Relaxed structures from a DFT study of one Mg atom on free-standing pristine graphene

They can include metastable forms and reference structures, such as a clean host or a free molecule. Learned potentials proposed many of the starting structures, and made any amorphous part.

A slab (C72Mg), relaxed in r2SCAN+rVV10:
73
Lattice="14.7285 0 0 -7.3642 12.7552 0 0 0 14" pbc="T T F"
C 1.227 0.71 5.187
C 3.681 0.71 5.209
C 6.136 0.71 5.217
C 8.591 0.71 5.208
C 11.046 0.71 5.192
C 13.5 0.71 5.178
C -0.001 1.419 5.182
C 2.454 1.419 5.201
C 4.909 1.419 5.216
C 7.363 1.419 5.213
C 9.818 1.419 5.199
C 12.273 1.419 5.184
C -0.001 2.836 5.191
C 2.454 2.836 5.208
C 4.909 2.836 5.217
C 7.364 2.836 5.211
C 9.818 2.836 5.197
C 12.273 2.836 5.187
C -1.228 3.545 5.19
C 1.227 3.545 5.203
C 3.681 3.545 5.216
C 6.136 3.545 5.215
C 8.591 3.545 5.203
C 11.045 3.545 5.191
C -1.228 4.962 5.197
C 1.227 4.962 5.208
C 3.682 4.962 5.217
C 6.136 4.962 5.212
C 8.591 4.962 5.2
C 11.046 4.962 5.193
C -2.456 5.67 5.196
C -0.001 5.67 5.205
C 2.454 5.67 5.215
C 4.909 5.671 5.215
C 7.363 5.671 5.205
C 9.818 5.67 5.196
C -2.455 7.088 5.2
C -0.001 7.088 5.21
C 2.454 7.088 5.215
C 4.909 7.088 5.211
C 7.364 7.088 5.201
C 9.818 7.088 5.196
C -3.683 7.796 5.198
C -1.228 7.796 5.207
C 1.227 7.796 5.214
C 3.681 7.796 5.212
C 6.136 7.796 5.203
C 8.591 7.796 5.196
C -3.683 9.214 5.201
C -1.228 9.214 5.211
C 1.227 9.214 5.214
C 3.682 9.214 5.207
C 6.136 9.214 5.196
C 8.591 9.214 5.193
C -4.91 9.922 5.196
C -2.456 9.922 5.209
C -0.001 9.922 5.215
C 2.454 9.922 5.21
C 4.909 9.922 5.197
C 7.363 9.922 5.188
C -4.91 11.339 5.195
C -2.455 11.339 5.212
C -0.001 11.339 5.216
C 2.454 11.339 5.206
C 4.909 11.339 5.189
C 7.364 11.339 5.18
C -6.137 12.048 5.184
C -3.683 12.048 5.206
C -1.228 12.048 5.216
C 1.227 12.048 5.211
C 3.681 12.048 5.195
C 6.136 12.048 5.179
Mg 7.331 12.691 8.822

A slab (C72Mg), relaxed in r2SCAN+rVV10:
73
Lattice="14.7285 0 0 -7.3642 12.7552 0 0 0 14" pbc="T T F"
C 1.243 0.701 5.215
C 3.698 0.701 5.243
C 6.152 0.701 5.246
C 8.607 0.701 5.225
C 11.062 0.701 5.197
C 13.517 0.701 5.188
C 0.016 1.41 5.195
C 2.47 1.41 5.23
C 4.925 1.41 5.245
C 7.38 1.41 5.232
C 9.834 1.41 5.204
C 12.289 1.41 5.182
C 0.016 2.827 5.198
C 2.47 2.827 5.23
C 4.925 2.827 5.239
C 7.38 2.827 5.223
C 9.834 2.827 5.198
C 12.289 2.827 5.182
C -1.212 3.536 5.19
C 1.243 3.536 5.218
C 3.697 3.536 5.238
C 6.152 3.536 5.231
C 8.607 3.536 5.21
C 11.061 3.536 5.19
C -1.212 4.953 5.207
C 1.243 4.953 5.229
C 3.698 4.953 5.239
C 6.152 4.953 5.228
C 8.607 4.953 5.211
C 11.062 4.953 5.2
C -2.439 5.662 5.209
C 0.015 5.662 5.226
C 2.47 5.662 5.241
C 4.925 5.662 5.236
C 7.38 5.662 5.22
C 9.834 5.662 5.208
C -2.439 7.079 5.227
C 0.015 7.079 5.243
C 2.47 7.079 5.248
C 4.925 7.079 5.236
C 7.38 7.079 5.221
C 9.835 7.079 5.218
C -3.667 7.788 5.228
C -1.212 7.788 5.243
C 3.697 7.788 5.244
C 6.152 7.788 5.227
C 8.607 7.788 5.22
C -3.667 9.205 5.24
C 3.698 9.205 5.24
C 6.152 9.205 5.224
C 8.607 9.205 5.224
C -4.894 9.914 5.234
C 2.47 9.914 5.246
C 4.925 9.914 5.226
C 7.38 9.914 5.22
C -4.894 11.331 5.236
C 2.47 11.331 5.234
C 4.925 11.331 5.213
C 7.38 11.331 5.214
C -6.122 12.039 5.221
C -3.667 12.039 5.246
C 1.243 12.039 5.239
C 3.697 12.039 5.213
C 6.152 12.039 5.202
C 1.243 7.788 5.252
C -1.212 9.205 5.254
C 1.243 9.205 5.255
C -2.439 9.914 5.252
C 0.015 9.914 5.258
C -2.439 11.331 5.255
C 0.016 11.331 5.254
C -1.212 12.039 5.255
Mg 13.525 1.947 8.818

A slab (C72Mg), relaxed in r2SCAN+rVV10:
73
Lattice="14.7285 0 0 -7.3642 12.7552 0 0 0 14" pbc="T T F"
C 1.217 0.695 5.211
C 3.672 0.696 5.22
C 6.126 0.696 5.223
C 8.581 0.696 5.218
C 11.036 0.696 5.214
C 13.49 0.696 5.212
C -0.011 1.404 5.206
C 2.444 1.404 5.209
C 4.899 1.404 5.219
C 7.353 1.405 5.218
C 9.808 1.405 5.213
C 12.263 1.404 5.21
C -0.011 2.822 5.2
C 2.444 2.822 5.202
C 4.899 2.822 5.213
C 7.353 2.822 5.213
C 9.808 2.822 5.209
C 12.263 2.822 5.205
C -1.238 3.53 5.201
C 1.216 3.53 5.198
C 3.671 3.53 5.206
C 6.126 3.53 5.212
C 8.581 3.53 5.209
C 11.035 3.53 5.205
C -1.238 4.947 5.201
C 1.217 4.948 5.2
C 3.671 4.947 5.205
C 6.126 4.947 5.209
C 8.581 4.947 5.209
C 11.036 4.947 5.205
C -2.466 5.656 5.205
C -0.011 5.656 5.202
C 2.444 5.656 5.203
C 4.898 5.656 5.208
C 7.353 5.656 5.21
C 9.808 5.656 5.209
C -2.466 7.073 5.211
C -0.011 7.073 5.207
C 2.444 7.073 5.207
C 4.899 7.073 5.211
C 7.353 7.073 5.214
C 9.808 7.073 5.215
C -3.693 7.782 5.217
C -1.238 7.782 5.212
C 1.216 7.782 5.209
C 3.671 7.782 5.211
C 6.126 7.782 5.216
C 8.581 7.782 5.218
C -3.693 9.199 5.225
C -1.238 9.199 5.22
C 1.217 9.199 5.215
C 3.671 9.199 5.215
C 6.126 9.199 5.22
C 8.581 9.199 5.225
C -4.921 9.908 5.228
C -2.466 9.908 5.226
C -0.011 9.908 5.22
C 2.444 9.908 5.216
C 4.898 9.908 5.219
C 7.353 9.908 5.225
C -4.92 11.325 5.228
C -2.466 11.325 5.228
C -0.011 11.325 5.223
C 2.444 11.325 5.218
C 4.899 11.325 5.22
C 7.353 11.325 5.224
C -6.148 12.034 5.222
C -3.693 12.034 5.227
C -1.238 12.034 5.226
C 1.216 12.034 5.22
C 3.671 12.034 5.218
C 6.126 12.034 5.22
Mg 1.306 1.995 8.802

A slab (C72), relaxed in r2SCAN+rVV10:
72
Lattice="14.7285 0 0 -7.3642 12.7552 0 0 0 14" pbc="T T F"
C 1.227 0.71 6.989
C 3.681 0.71 7.012
C 6.136 0.71 7.02
C 8.591 0.71 7.011
C 11.046 0.71 6.994
C 13.5 0.71 6.98
C -0.001 1.419 6.985
C 2.454 1.419 7.004
C 4.909 1.419 7.019
C 7.363 1.419 7.016
C 9.818 1.419 7.001
C 12.273 1.419 6.986
C -0.001 2.836 6.993
C 2.454 2.836 7.01
C 4.909 2.836 7.02
C 7.364 2.836 7.014
C 9.818 2.836 6.999
C 12.273 2.836 6.989
C -1.228 3.545 6.993
C 1.227 3.545 7.005
C 3.681 3.545 7.018
C 6.136 3.545 7.018
C 8.591 3.545 7.005
C 11.045 3.545 6.994
C -1.228 4.962 6.999
C 1.227 4.962 7.011
C 3.682 4.962 7.019
C 6.136 4.962 7.015
C 8.591 4.962 7.003
C 11.046 4.962 6.996
C -2.456 5.67 6.998
C -0.001 5.67 7.007
C 2.454 5.67 7.017
C 4.909 5.671 7.017
C 7.363 5.671 7.007
C 9.818 5.67 6.998
C -2.455 7.088 7.003
C -0.001 7.088 7.012
C 2.454 7.088 7.018
C 4.909 7.088 7.013
C 7.364 7.088 7.003
C 9.818 7.088 6.998
C -3.683 7.796 7.001
C -1.228 7.796 7.01
C 1.227 7.796 7.016
C 3.681 7.796 7.015
C 6.136 7.796 7.005
C 8.591 7.796 6.999
C -3.683 9.214 7.004
C -1.228 9.214 7.014
C 1.227 9.214 7.017
C 3.682 9.214 7.01
C 6.136 9.214 6.998
C 8.591 9.214 6.995
C -4.91 9.922 6.998
C -2.456 9.922 7.011
C -0.001 9.922 7.017
C 2.454 9.922 7.013
C 4.909 9.922 7
C 7.363 9.922 6.991
C -4.91 11.339 6.998
C -2.455 11.339 7.014
C -0.001 11.339 7.018
C 2.454 11.339 7.009
C 4.909 11.339 6.991
C 7.364 11.339 6.983
C -6.137 12.048 6.987
C -3.683 12.048 7.009
C -1.228 12.048 7.019
C 1.227 12.048 7.014
C 3.681 12.048 6.998
C 6.136 12.048 6.981
